Crystal record: Nb6PtAg (Pm-3)

The starting structure is a guess, made by putting other elements into another crystal's structure, and relaxing or resizing it with learned potentials.

How was it computed?
The geometry is from r2SCAN (our DFT code, 500 eV cutoff) under symmetry constraints. Single-point runs followed with the hybrid HSE06 (our DFT code) and the hybrid HSE12s+SOC (our DFT code). Values from PBEsol (our DFT code) follow a separate relaxation.

Computing times, on virtual CPUs of a shared AMD EPYC server
Method | k-points | One run
r2SCAN (our DFT code) | 7×7×7 | 32 s on 1 CPU
PBEsol (our DFT code) | 7×7×7 | 18 s on 1 CPU
r2SCAN+rVV10 (VASP) | 7×7×7 | not given
mBEEF (VASP) | 7×7×7 | not given
HSE06 (our DFT code) | 6×6×6 | 47 s on 4 CPUs
HSE12s+SOC (our DFT code) | 6×6×6 | 1.7 min on 16 CPUs
PBEsol+DMFT (w2dynamics) | 8×8×8 | not given
One run is the wall time to compute the 8-atom cell from scratch, at fixed geometry with those k-points, plus any analysis of its bands, orbitals and charges, which differs between methods. DMFT's k-points and times are for primitive cells, which can have fewer atoms, and one run covers its bands and all the iterations of its loop.

HSE06 tends to make a metal's bands too wide and its moments too large, so a GGA is often nearer to measurement. HSE12s+SOC tends to make a metal's bands too wide and its moments too large, so a GGA is often nearer to measurement. HSE12s is a refit of the screened hybrid HSE06, with more exact exchange of half the range. The density of states is a broadened average over interpolated bands, and can be 20% or more from the value at the Fermi level itself.

Where are the atoms?
The crystal is cubic (Pm-3). Its primitive cell in POSCAR format:
Nb6PtAg
1.0
5.1955 0 0
0 5.1955 0
0 0 5.1955
Nb Ag Pt
6 1 1
Direct
0.2452 0 0.5
0.7548 0 0.5
0.5 0.2452 0
0.5 0.7548 0
0 0.5 0.2452
0 0.5 0.7548
0.5 0.5 0.5
0 0 0

What does the calculation predict?
Formation energy (eV/atom): r2SCAN gives −0.143, PBEsol gives −0.142
Volume per atom (Å³): r2SCAN gives 17.53, PBEsol gives 17.11
Bulk modulus (GPa): PBEsol gives 203
Density of states at E_F (states/eV per atom): r2SCAN gives 1.14, HSE06 gives 0.86, PBEsol gives 1.18, HSE12s+SOC gives 0.90
Shear modulus (GPa): PBEsol gives 83
Debye temperature from elasticity (K): PBEsol gives 365
Highest phonon at Γ (cm⁻¹): PBEsol gives 274

It has no band gap in r2SCAN, and the states at the Fermi level are mainly Nb d. It has none in HSE06 or HSE12s+SOC either. The machine-learned potential PET-OMAD-S disagrees on the shear modulus, giving 61 GPa. Dynamical mean-field theory (PBEsol+DMFT in w2dynamics; U = 3 eV and J = 0.48 eV on Nb d) describes the paramagnet at 600 K. Such results depend on U and J. The paramagnet is a Fermi liquid. It has a mass enhancement of 1.1 and no large unscreened d moment.

What is known of its stability?
At 0 K, PBEsol finds an imaginary vibration in a supercell of 64 atoms, which may only come from too few k-points, though PBEsol in the program Quantum ESPRESSO finds no imaginary vibration at the zone centre.